Relaxed structures from a DFT study of a Ge dangling bond (backed by two Ge and one O) near the interface of SiO2 on Ge(001)

They can include metastable forms and reference structures, such as a clean host or a free molecule. Learned potentials proposed many of the starting structures, and made any amorphous part.

A reaction's end (FGe96H4O71Si30, net moment 1 μB), relaxed in r2SCAN:
202
Lattice="11.3532 0 0 0 11.3532 0 -0.0758 -0.4005 28.642" pbc="T T T"
O 0.017 5.702 0.348
O 5.667 11.232 0.358
Ge 9.838 10.124 0.65
Ge 6.972 6.88 0.798
Ge 10.3 4.389 0.873
Ge 6.719 1.126 1.048
Ge 3.669 3.707 1.038
Ge 4.532 10.061 1.036
Ge 2.029 1.863 1.098
Ge 1.159 6.8 1.144
Ge 8.46 5.474 2.15
Ge 11.19 8.585 2.151
Ge 0.077 2.748 2.284
Ge 5.679 8.35 2.3
Ge 8.457 11.285 2.281
Ge 5.484 2.743 2.356
Ge 2.73 5.475 2.428
Ge 2.88 11.304 2.361
Ge 9.841 7.028 3.581
Ge 1.355 9.85 3.636
Ge 9.925 1.339 3.653
Ge 7.05 4.124 3.651
Ge 4.218 6.952 3.698
Ge 7.114 9.783 3.718
Ge 4.247 1.28 3.873
Ge 1.341 4.121 3.876
Ge 8.474 2.72 5.077
Ge 5.656 5.547 5.104
Ge 11.243 5.623 5.107
Ge 2.765 8.399 5.061
Ge 8.495 8.365 5.13
Ge 11.316 11.251 5.092
Ge 2.792 2.696 5.235
Ge 5.689 11.188 5.173
Ge 7.099 1.294 6.548
Ge 9.848 4.171 6.515
Ge 1.363 6.998 6.527
Ge 7.05 6.965 6.54
Ge 4.191 9.787 6.524
Ge 9.916 9.808 6.525
Ge 1.348 1.279 6.582
Ge 4.244 4.143 6.565
Ge 11.276 2.743 7.926
Ge 2.787 5.558 7.939
Ge 5.609 8.368 7.932
Ge 8.488 11.207 7.949
Ge 5.649 2.699 7.961
Ge 8.446 5.548 7.97
Ge 11.312 8.399 7.971
Ge 2.781 11.204 7.959
Ge 9.888 1.305 9.342
Ge 7.031 9.786 9.346
Ge 4.213 1.27 9.367
Ge 1.366 4.128 9.358
Ge 7.046 4.125 9.397
Ge 4.21 6.962 9.371
Ge 9.881 6.96 9.383
Ge 1.37 9.814 9.403
Ge 11.289 -0.086 10.775
Ge 2.759 2.67 10.766
Ge 8.461 2.673 10.778
Ge 5.608 5.535 10.801
Ge 11.303 5.528 10.79
Ge 2.803 8.382 10.781
Ge 8.422 8.362 10.775
Ge 5.612 11.181 10.776
Ge 9.828 9.849 12.135
Ge 7.037 1.241 12.181
Ge 4.18 4.084 12.18
Ge 9.896 4.061 12.197
Ge 1.378 6.979 12.176
Ge 7.018 6.956 12.246
Ge 4.202 9.781 12.238
Ge 1.36 1.278 12.253
Ge 11.29 8.478 13.482
Ge 8.395 -0.18 13.648
Ge 5.596 2.621 13.568
Ge 2.79 5.53 13.579
Ge 8.466 5.466 13.569
Ge 2.743 -0.186 13.655
Ge 11.278 2.674 13.705
Ge 5.581 8.361 13.695
Ge 9.931 6.972 14.804
Ge 4.155 1.247 15.038
Ge 7.016 4.043 14.965
Ge 9.878 1.135 15.126
Ge 1.342 4.212 15.079
Ge 4.152 6.933 15.101
Ge 1.358 9.73 15.094
Ge 6.992 9.765 15.147
H 10.692 3.953 16.195
Ge 0.399 6.252 16.236
Ge 3.021 2.975 16.319
Ge 5.464 5.274 16.344
Ge 8.7 8.421 16.277
Ge 8.284 2.486 16.377
Ge 2.284 7.863 16.35
Ge 5.519 -0.14 16.514
Ge 11.031 10.82 16.524
F 9.858 3.986 16.665
O 4.218 4.149 16.904
O 9.967 9.467 16.908
O 6.603 1.073 17.334
O 6.428 5.635 17.803
O 10.891 6.196 17.799
O 8.228 7.611 17.763
H 2.541 8.195 17.819
O 2.402 2.34 17.866
O 4.648 10.463 17.886
O 5.653 8.045 18.13
O -0.047 -0.027 18.212
O 8.288 2.663 18.154
Si 6.9 7.042 18.46
Si 6.946 1.928 18.707
O 1.15 4.478 18.759
O 5.795 2.976 19.049
Si 5.179 9.352 18.95
Si 2.17 3.295 19.148
Si 0.108 5.631 19.196
O 8.952 10.66 19.343
Si 10.562 10.753 19.539
O 3.505 4.037 19.642
O 6.466 9.882 19.747
O 11.045 9.258 19.913
O 7.138 1.029 20.013
O 0.83 6.869 19.957
O 4.047 8.907 19.993
O 10.306 4.978 20.104
O 7.246 6.992 20.061
Si 4.986 3.783 20.172
Si 7.629 10.857 20.237
O 1.643 2.42 20.402
O 5.554 5.233 20.502
O 10.872 0.399 20.772
Si 0.492 8.205 20.807
O 9.54 2.644 21.183
Si 6.85 5.878 21.18
Si 9.535 4.261 21.321
O 8.009 4.765 21.306
O 1.853 8.912 21.335
Si 3.393 8.425 21.384
O 3.367 6.802 21.512
O 4.997 2.99 21.58
O 7.883 10.606 21.8
Si 10.431 1.475 21.888
Si 1.604 2.933 21.945
O 1.669 4.578 21.864
O 11.039 7.716 22.13
Si 2.656 5.726 22.505
O 0.327 2.212 22.59
O 4.19 9.111 22.613
O 10.28 4.632 22.714
O 6.462 6.405 22.671
O 2.832 2.47 22.874
Si 4.214 3.303 22.965
O 9.656 0.694 23.075
Si 8.179 0.065 23.171
O 3.853 4.872 23.202
O 7.159 1.302 23.363
O 1.749 6.615 23.507
O 4.835 0.179 23.572
Si 0.342 7.433 23.591
Si 4.337 10.039 23.934
O 8.312 5.371 24.148
Si 5.798 1.295 24.23
O 5.119 2.757 24.161
Si 9.897 5.166 24.187
Si 7.041 6.338 24.197
O 0.595 8.87 24.268
O 7.967 10.387 24.391
O 10.663 6.56 24.463
O 7.51 7.827 24.575
O 2.887 10.205 24.608
O 5.479 9.428 24.919
Si 7.078 9.268 25.15
Si 1.617 9.523 25.321
O 10.224 4.141 25.395
O 6.118 5.734 25.406
O 6.109 1.016 25.799
O 8.311 2.447 26.052
O 0.792 10.599 26.211
O 2.202 8.338 26.256
Si 9.214 3.691 26.582
H 9.664 8.001 26.604
O 7.491 9.313 26.723
Si 6.897 2.058 26.761
Si 6.543 4.982 26.804
O 6.025 3.441 26.857
O 8.176 4.915 26.93
Si 8.663 8.536 27.553
Si 2.457 8.374 27.846
Si 0.816 10.877 27.812
O 9.966 3.243 27.93
O 1.689 0.859 28.071
O 5.95 5.752 28.107
O 7.248 1.464 28.204
H 3.941 3.661 28.244
O 3.962 8.84 28.181
O 2.108 6.93 28.441
O 8.093 7.391 28.517
O 1.47 9.524 28.482
O 10.752 -0.303 28.566

A reaction's end (FGe96H4O71Si30, net moment 1 μB), relaxed in r2SCAN:
202
Lattice="11.3532 0 0 0 11.3532 0 -0.0758 -0.4005 28.642" pbc="T T T"
O 11.33 5.702 0.373
O 5.641 11.219 0.365
Ge 9.835 10.116 0.638
Ge 6.929 6.864 0.805
Ge 10.268 4.378 0.888
Ge 3.642 3.691 1.049
Ge 4.508 10.047 1.044
Ge 6.696 1.114 1.052
Ge 1.999 1.849 1.106
Ge 1.133 6.793 1.155
Ge 8.423 5.461 2.159
Ge 11.166 8.579 2.158
Ge 0.047 2.737 2.296
Ge 5.644 8.332 2.314
Ge 8.435 11.266 2.273
Ge 5.455 2.724 2.364
Ge 2.7 5.461 2.434
Ge 2.852 11.291 2.369
Ge 9.808 7.02 3.581
Ge 1.324 9.839 3.646
Ge 9.888 1.325 3.657
Ge 7.014 4.109 3.659
Ge 4.18 6.938 3.711
Ge 7.087 9.77 3.717
Ge 4.216 1.267 3.88
Ge 1.312 4.11 3.884
Ge 8.442 2.712 5.088
Ge 5.625 5.537 5.113
Ge 11.209 5.616 5.109
Ge 2.733 8.39 5.076
Ge 8.466 8.356 5.134
Ge 11.286 11.245 5.098
Ge 2.763 2.686 5.241
Ge 5.659 11.174 5.176
Ge 9.816 4.167 6.52
Ge 1.322 6.988 6.535
Ge 7.019 6.959 6.542
Ge 4.158 9.778 6.531
Ge 9.882 9.803 6.528
Ge 1.316 1.273 6.586
Ge 7.061 1.282 6.552
Ge 4.21 4.135 6.571
Ge 11.247 2.741 7.928
Ge 2.755 5.556 7.947
Ge 5.578 8.362 7.937
Ge 5.62 2.697 7.969
Ge 8.418 5.55 7.975
Ge 11.28 8.402 7.977
Ge 2.746 11.197 7.966
Ge 8.461 11.209 7.956
Ge 9.864 1.307 9.347
Ge 6.996 9.787 9.342
Ge 4.175 1.268 9.366
Ge 1.328 4.129 9.361
Ge 7.022 4.121 9.398
Ge 4.175 6.961 9.377
Ge 9.846 6.97 9.388
Ge 1.333 9.808 9.415
Ge 11.262 -0.079 10.79
Ge 2.736 2.681 10.767
Ge 8.448 2.683 10.779
Ge 5.582 5.538 10.796
Ge 11.279 5.547 10.793
Ge 2.774 8.379 10.797
Ge 8.4 8.394 10.785
Ge 5.584 11.188 10.776
Ge 7.021 1.244 12.167
Ge 4.143 4.095 12.181
Ge 9.873 4.086 12.191
Ge 1.346 6.979 12.207
Ge 6.987 6.969 12.221
Ge 4.166 9.796 12.24
Ge 9.79 9.879 12.166
Ge 1.334 1.295 12.25
Ge 5.579 2.629 13.535
Ge 11.261 8.5 13.494
Ge 2.768 5.521 13.611
Ge 8.437 5.509 13.553
Ge 2.725 -0.159 13.672
Ge 8.364 -0.135 13.684
Ge 11.271 2.704 13.678
Ge 5.553 8.369 13.678
Ge 9.924 6.973 14.809
Ge 6.962 4.077 14.902
Ge 4.186 1.259 15.03
Ge 9.843 1.25 15.099
Ge 4.113 6.957 15.099
Ge 1.32 9.758 15.099
Ge 6.962 9.762 15.132
Ge 1.026 3.926 15.515
Ge 0.366 6.185 16.231
Ge 8.568 2.94 16.325
Ge 3.108 2.995 16.342
Ge 5.483 5.339 16.328
Ge 2.216 7.852 16.336
Ge 8.699 8.453 16.254
F 9.613 4.359 16.395
Ge 5.531 -0.134 16.521
Ge 11.004 10.923 16.497
H 0.3 3.075 16.607
O 9.928 9.569 16.821
O 4.254 4.215 16.924
O 6.623 0.993 17.355
O 6.502 5.689 17.75
O 10.946 6.217 17.835
O 8.273 7.688 17.773
H 2.509 8.199 17.794
O 4.593 10.425 17.824
O 2.581 2.322 17.911
O 8.324 2.739 18.067
O 5.692 8.075 18.135
O 11.282 0.007 18.202
Si 6.95 7.087 18.451
Si 7.027 1.932 18.618
O 1.308 4.525 18.725
Si 5.172 9.38 18.93
O 5.848 2.942 19.018
Si 2.256 3.291 19.158
Si 0.214 5.622 19.194
O 8.982 10.543 19.368
Si 10.585 10.728 19.53
O 6.424 10.006 19.712
O 3.575 3.972 19.767
O 11.15 9.252 19.867
O 7.332 1.095 19.954
O 0.915 6.859 19.976
O 4.066 8.902 19.989
O 10.451 4.918 20.112
O 7.292 7.031 20.053
Si 5.097 3.745 20.18
Si 7.657 10.889 20.212
O 1.595 2.435 20.36
O 5.658 5.214 20.44
O 10.878 0.366 20.775
Si 0.549 8.201 20.802
Si 6.924 5.884 21.148
O 9.593 2.637 21.197
Si 9.622 4.252 21.317
O 8.118 4.811 21.27
Si 3.435 8.407 21.385
O 1.898 8.9 21.372
O 3.415 6.781 21.505
O 5.179 3.003 21.618
O 7.853 10.64 21.789
Si 10.467 1.452 21.892
Si 1.631 2.914 21.911
O 1.686 4.561 21.871
O 11.064 7.718 22.112
Si 2.686 5.707 22.49
O 0.385 2.164 22.592
O 6.506 6.38 22.644
O 4.24 9.086 22.614
O 10.338 4.61 22.731
O 2.916 2.437 22.751
Si 4.277 3.288 22.936
O 9.671 0.683 23.074
Si 8.186 0.07 23.165
O 3.883 4.847 23.183
O 7.179 1.312 23.402
O 1.778 6.607 23.487
O 4.868 0.152 23.585
Si 0.37 7.424 23.571
Si 4.37 10.011 23.936
O 8.345 5.35 24.142
O 5.102 2.73 24.187
Si 9.932 5.156 24.19
Si 7.074 6.319 24.171
Si 5.808 1.282 24.25
O 0.617 8.859 24.258
O 7.981 10.375 24.376
O 10.693 6.555 24.454
O 7.544 7.808 24.552
O 2.919 10.172 24.612
O 5.505 9.397 24.927
Si 7.107 9.245 25.132
Si 1.636 9.504 25.314
O 10.241 4.144 25.418
O 6.14 5.721 25.378
O 6.113 1.007 25.823
O 8.31 2.452 26.068
O 0.813 10.587 26.205
O 2.199 8.316 26.261
Si 9.216 3.696 26.591
H 9.651 7.892 26.648
O 7.52 9.28 26.707
Si 6.896 2.061 26.774
Si 6.546 4.986 26.788
O 6.027 3.446 26.865
O 8.178 4.925 26.938
Si 8.661 8.497 27.565
Si 0.816 10.864 27.804
O 9.954 3.237 27.945
Si 2.441 8.354 27.85
O 1.682 0.848 28.076
O 5.939 5.775 28.076
O 7.235 1.47 28.224
O 3.947 8.813 28.196
H 3.918 3.645 28.256
O 2.081 6.914 28.448
O 1.459 9.51 28.483
O 10.749 -0.312 28.556
O 8.061 7.428 28.599

A reaction's end (FGe96H4O71Si30, net moment 1 μB), relaxed in r2SCAN:
202
Lattice="11.3532 0 0 0 11.3532 0 -0.0758 -0.4005 28.642" pbc="T T T"
O 0.006 5.692 0.355
O 5.658 11.221 0.357
Ge 9.832 10.113 0.663
Ge 6.96 6.869 0.797
Ge 10.291 4.376 0.878
Ge 6.716 1.113 1.044
Ge 3.656 3.69 1.033
Ge 4.522 10.047 1.024
Ge 2.015 1.844 1.095
Ge 1.151 6.786 1.15
Ge 8.455 5.471 2.151
Ge 11.186 8.573 2.155
Ge 0.069 2.736 2.29
Ge 5.476 2.731 2.345
Ge 5.668 8.339 2.298
Ge 8.449 11.276 2.287
Ge 2.723 5.458 2.427
Ge 2.873 11.29 2.358
Ge 7.04 4.113 3.643
Ge 9.837 7.018 3.583
Ge 1.349 9.838 3.636
Ge 9.916 1.328 3.656
Ge 4.209 6.937 3.696
Ge 7.105 9.771 3.716
Ge 4.242 1.27 3.864
Ge 1.337 4.107 3.878
Ge 8.467 2.715 5.075
Ge 5.654 5.538 5.102
Ge 11.24 5.613 5.106
Ge 2.763 8.389 5.063
Ge 8.49 8.356 5.128
Ge 11.314 11.242 5.093
Ge 2.791 2.684 5.232
Ge 5.683 11.18 5.169
Ge 7.093 1.286 6.543
Ge 9.844 4.162 6.509
Ge 1.357 6.987 6.526
Ge 7.047 6.957 6.536
Ge 4.188 9.778 6.518
Ge 9.911 9.799 6.521
Ge 1.348 1.27 6.578
Ge 4.242 4.133 6.559
Ge 11.274 2.736 7.917
Ge 2.792 5.555 7.936
Ge 5.611 8.367 7.927
Ge 8.489 11.206 7.945
Ge 5.656 2.701 7.963
Ge 8.449 5.542 7.962
Ge 11.315 8.398 7.97
Ge 2.784 11.199 7.954
Ge 9.889 1.303 9.336
Ge 1.363 4.122 9.342
Ge 7.031 9.786 9.34
Ge 4.222 1.261 9.356
Ge 7.055 4.129 9.399
Ge 4.213 6.963 9.362
Ge 9.88 6.954 9.373
Ge 1.376 9.811 9.399
Ge 2.776 2.676 10.742
Ge 11.293 -0.087 10.768
Ge 8.472 2.675 10.775
Ge 11.319 5.537 10.78
Ge 5.622 5.554 10.797
Ge 2.816 8.386 10.777
Ge 8.431 8.368 10.767
Ge 5.628 11.189 10.783
Ge 4.188 4.092 12.146
Ge 9.831 9.845 12.128
Ge 7.053 1.25 12.19
Ge 1.374 1.285 12.218
Ge 9.907 4.076 12.178
Ge 1.397 6.983 12.171
Ge 7.024 6.982 12.249
Ge 4.215 9.782 12.239
Ge 5.606 2.659 13.545
Ge 11.303 8.481 13.475
Ge 2.748 -0.18 13.638
Ge 2.825 5.538 13.561
Ge 8.478 5.488 13.551
Ge 8.445 -0.152 13.655
Ge -0.012 2.717 13.66
Ge 5.611 8.41 13.738
Ge 9.935 6.98 14.794
Ge 7.045 4.059 14.939
Ge 4.172 1.256 14.992
Ge 1.373 4.218 15.045
Ge 9.967 1.213 15.056
Ge 4.174 6.93 15.102
Ge 1.365 9.733 15.088
Ge 7.003 9.862 15.21
Ge 8.153 2.284 16.165
Ge 0.426 6.186 16.165
Ge 3.058 2.984 16.28
Ge 2.273 7.845 16.34
Ge 8.7 8.44 16.265
Ge 5.506 5.277 16.355
Ge 11.034 10.862 16.489
Ge 5.428 -0.089 16.596
F 9.04 4.773 16.811
O 4.282 4.115 16.89
O 9.994 9.481 16.85
H 9.712 5.261 17.336
O 6.026 1.12 17.736
O 8.287 7.574 17.748
O 2.42 2.343 17.816
O 6.379 5.685 17.85
O 10.901 5.98 17.765
H 2.513 8.16 17.812
O 4.442 10.316 17.766
O 8.327 2.316 17.943
O 5.739 8.126 18.081
O 11.234 -0.008 18.189
Si 6.926 7.083 18.454
Si 6.98 1.931 18.759
O 1.352 4.542 18.814
Si 5.105 9.36 18.901
Si 2.291 3.267 19.131
O 6.216 3.244 19.244
Si 0.202 5.587 19.21
O 8.875 10.536 19.325
Si 10.481 10.75 19.499
O 3.687 3.881 19.615
O 6.301 10.06 19.714
O 0.815 6.926 19.869
O 11.04 9.293 19.918
O 4.038 8.795 19.959
O 7.288 1.085 20.091
O 10.407 4.928 20.117
O 7.235 7.086 20.066
Si 7.581 10.861 20.237
Si 5.142 3.841 20.256
O 1.689 2.399 20.355
O 5.528 5.343 20.635
O 10.751 0.445 20.699
Si 0.488 8.226 20.784
O 9.484 2.701 21.225
Si 6.87 5.992 21.216
Si 9.557 4.311 21.344
O 8.072 4.918 21.304
O 1.853 8.914 21.322
Si 3.383 8.393 21.372
O 3.319 6.777 21.54
O 5.101 3.034 21.657
O 1.684 4.547 21.834
O 7.827 10.55 21.799
Si 10.378 1.495 21.855
Si 1.619 2.898 21.896
O 11.053 7.686 22.101
O 0.325 2.187 22.52
Si 2.634 5.691 22.531
O 4.191 9.093 22.587
O 10.311 4.661 22.738
O 6.513 6.518 22.717
O 2.853 2.439 22.82
O 9.622 0.688 23.036
Si 4.22 3.289 22.99
Si 8.15 0.043 23.147
O 3.824 4.847 23.249
O 7.133 1.281 23.363
O 1.704 6.555 23.533
O 4.828 0.146 23.586
Si 0.325 7.42 23.58
Si 4.347 9.998 23.923
Si 5.783 1.267 24.245
O 5.072 2.714 24.214
Si 9.893 5.178 24.208
O 8.302 5.339 24.164
Si 7.066 6.352 24.242
O 0.604 8.861 24.239
O 7.975 10.374 24.382
O 10.618 6.596 24.47
O 2.906 10.15 24.619
O 7.576 7.807 24.692
O 5.5 9.378 24.893
Si 7.097 9.27 25.17
Si 1.616 9.492 25.314
O 10.232 4.156 25.417
O 6.118 5.726 25.422
O 6.124 0.983 25.809
O 8.319 2.439 26.052
O 0.797 10.575 26.205
O 2.17 8.298 26.258
Si 9.215 3.684 26.591
H 9.654 8.031 26.619
O 7.491 9.373 26.747
Si 6.907 2.038 26.761
Si 6.537 4.961 26.814
O 6.028 3.417 26.859
O 8.17 4.9 26.949
Si 8.643 8.553 27.563
Si 2.446 8.353 27.844
Si 0.81 10.855 27.806
O 9.965 3.227 27.938
O 1.679 0.838 28.069
O 5.935 5.716 28.124
O 7.261 1.449 28.207
H 3.92 3.643 28.237
O 3.952 8.832 28.165
O 2.115 6.913 28.458
O 8.051 7.388 28.49
O 1.46 9.503 28.482
O 10.746 -0.324 28.561

A reaction's end (FGe96H4O71Si30, net moment 1 μB), relaxed in r2SCAN:
202
Lattice="11.3532 0 0 0 11.3532 0 -0.0758 -0.4005 28.642" pbc="T T T"
O 11.347 5.687 0.366
O 5.651 11.209 0.366
Ge 9.836 10.102 0.651
Ge 6.943 6.862 0.801
Ge 10.279 4.367 0.876
Ge 6.705 1.107 1.046
Ge 4.516 10.039 1.044
Ge 2.011 1.841 1.109
Ge 3.654 3.683 1.051
Ge 1.143 6.78 1.157
Ge 8.438 5.456 2.151
Ge 11.176 8.564 2.163
Ge 0.056 2.728 2.293
Ge 5.656 8.326 2.313
Ge 8.44 11.26 2.278
Ge 5.468 2.716 2.365
Ge 2.712 5.452 2.438
Ge 2.864 11.282 2.371
Ge 9.819 7.005 3.584
Ge 1.338 9.828 3.646
Ge 9.902 1.315 3.656
Ge 7.033 4.103 3.656
Ge 4.195 6.929 3.711
Ge 7.095 9.763 3.72
Ge 4.229 1.258 3.881
Ge 1.322 4.099 3.884
Ge 8.461 2.704 5.088
Ge 5.643 5.529 5.112
Ge 11.221 5.601 5.112
Ge 8.477 8.347 5.133
Ge 2.749 8.381 5.077
Ge 11.301 11.235 5.1
Ge 2.775 2.676 5.241
Ge 5.67 11.165 5.181
Ge 7.077 1.275 6.549
Ge 9.841 4.147 6.53
Ge 1.336 6.977 6.531
Ge 7.033 6.95 6.545
Ge 4.174 9.767 6.538
Ge 9.897 9.788 6.526
Ge 1.333 1.261 6.59
Ge 4.227 4.125 6.567
Ge 11.272 2.719 7.949
Ge 2.77 5.545 7.937
Ge 5.593 8.351 7.947
Ge 8.478 11.2 7.948
Ge 5.637 2.688 7.969
Ge 8.439 5.538 7.97
Ge 11.299 8.39 7.978
Ge 2.763 11.189 7.971
Ge 7.02 9.784 9.342
Ge 4.197 1.258 9.371
Ge 9.878 1.276 9.359
Ge 1.369 4.114 9.369
Ge 7.042 4.117 9.391
Ge 9.873 6.948 9.386
Ge 4.172 6.952 9.375
Ge 1.349 9.802 9.418
Ge 11.274 -0.114 10.817
Ge 2.778 2.672 10.793
Ge 8.464 2.672 10.772
Ge 5.588 5.523 10.775
Ge 11.316 5.531 10.794
Ge 2.776 8.379 10.803
Ge 8.428 8.38 10.77
Ge 5.608 11.183 10.781
Ge 7.045 1.245 12.173
Ge 4.223 4.072 12.204
Ge 9.911 4.058 12.177
Ge 1.377 6.96 12.219
Ge 6.981 6.976 12.175
Ge 4.187 9.79 12.238
Ge 9.823 9.806 12.202
Ge 1.345 1.289 12.256
Ge 8.428 5.497 13.45
Ge 5.657 2.625 13.61
Ge 2.83 5.518 13.582
Ge 11.272 8.412 13.582
Ge 2.741 -0.165 13.66
Ge 8.402 -0.147 13.653
Ge 11.304 2.705 13.719
Ge 5.588 8.377 13.678
Ge 4.154 1.281 15.036
Ge 7.107 4.084 14.955
Ge 9.726 6.792 15.036
Ge 9.88 1.19 15.097
Ge 1.356 4.242 15.072
Ge 4.177 6.943 15.088
Ge 1.367 9.737 15.107
Ge 6.947 9.835 15.118
H 9.174 5.832 16.172
Ge 0.461 6.223 16.235
Ge 3.062 3.041 16.303
Ge 5.537 5.315 16.329
Ge 8.64 8.541 16.28
Ge 8.732 2.886 16.389
Ge 2.311 7.875 16.357
Ge 5.497 -0.096 16.521
Ge 11.056 10.897 16.5
F 10.194 3.845 16.624
O 9.97 9.55 16.811
O 4.279 4.197 16.896
O 6.595 1.027 17.347
O 2.449 2.367 17.834
O 6.54 5.717 17.755
O 10.979 6.248 17.81
O 8.185 7.845 17.83
H 2.603 8.214 17.816
O 4.584 10.44 17.828
O 8.357 2.694 18.105
O -0.041 -0.003 18.202
O 5.585 8.038 18.183
Si 6.906 7.127 18.477
Si 7.016 1.942 18.62
O 1.271 4.548 18.741
Si 5.138 9.392 18.942
O 5.88 3.004 19.003
Si 2.211 3.302 19.127
Si 0.183 5.649 19.196
O 8.97 10.611 19.328
Si 10.573 10.752 19.523
O 3.564 3.954 19.688
O 6.436 9.973 19.684
O 11.096 9.267 19.891
O 7.254 1.087 19.959
O 0.875 6.882 19.992
O 4.026 8.987 20.024
O 10.387 4.963 20.088
O 7.26 7.046 20.076
Si 5.075 3.766 20.154
Si 7.64 10.892 20.192
O 1.591 2.434 20.341
O 5.603 5.242 20.45
O 10.867 0.395 20.761
Si 0.507 8.221 20.821
O 9.568 2.66 21.177
Si 6.88 5.895 21.159
Si 9.581 4.276 21.3
O 8.067 4.812 21.271
Si 3.396 8.438 21.4
O 1.855 8.921 21.391
O 3.385 6.81 21.489
O 5.136 3.008 21.584
O 1.677 4.574 21.832
O 7.858 10.634 21.765
Si 10.444 1.479 21.875
Si 1.615 2.927 21.89
O 11.026 7.732 22.13
Si 2.667 5.721 22.467
O 0.36 2.196 22.572
O 4.2 9.086 22.646
O 2.889 2.452 22.747
O 10.308 4.638 22.709
O 6.472 6.386 22.659
Si 4.255 3.299 22.915
Si 8.172 0.073 23.142
O 9.65 0.705 23.055
O 3.865 4.86 23.157
O 7.154 1.306 23.37
O 1.753 6.604 23.473
O 4.837 0.163 23.58
Si 0.349 7.426 23.578
Si 4.348 10.024 23.955
O 8.324 5.36 24.142
Si 5.79 1.291 24.23
O 5.093 2.743 24.159
Si 9.911 5.161 24.18
Si 7.052 6.327 24.181
O 0.611 8.857 24.268
O 7.972 10.379 24.355
O 10.678 6.554 24.463
O 7.522 7.816 24.561
O 2.904 10.189 24.644
O 5.497 9.421 24.937
Si 7.1 9.262 25.131
Si 1.623 9.502 25.33
O 10.225 4.135 25.395
O 6.126 5.726 25.392
O 6.101 1.013 25.801
O 8.305 2.443 26.058
O 0.79 10.574 26.224
O 2.192 8.309 26.268
Si 9.21 3.688 26.579
H 9.661 7.921 26.635
O 7.531 9.309 26.701
Si 6.889 2.054 26.761
Si 6.54 4.979 26.793
O 6.02 3.439 26.857
O 8.173 4.914 26.933
Si 8.664 8.509 27.555
Si 0.814 10.855 27.822
O 9.959 3.233 27.929
Si 2.446 8.348 27.856
O 1.686 0.837 28.081
O 5.939 5.753 28.092
O 7.229 1.458 28.209
O 3.953 8.81 28.194
H 3.927 3.635 28.257
O 2.095 6.906 28.456
O 1.465 9.501 28.495
O 10.755 -0.32 28.585
O 8.055 7.416 28.557
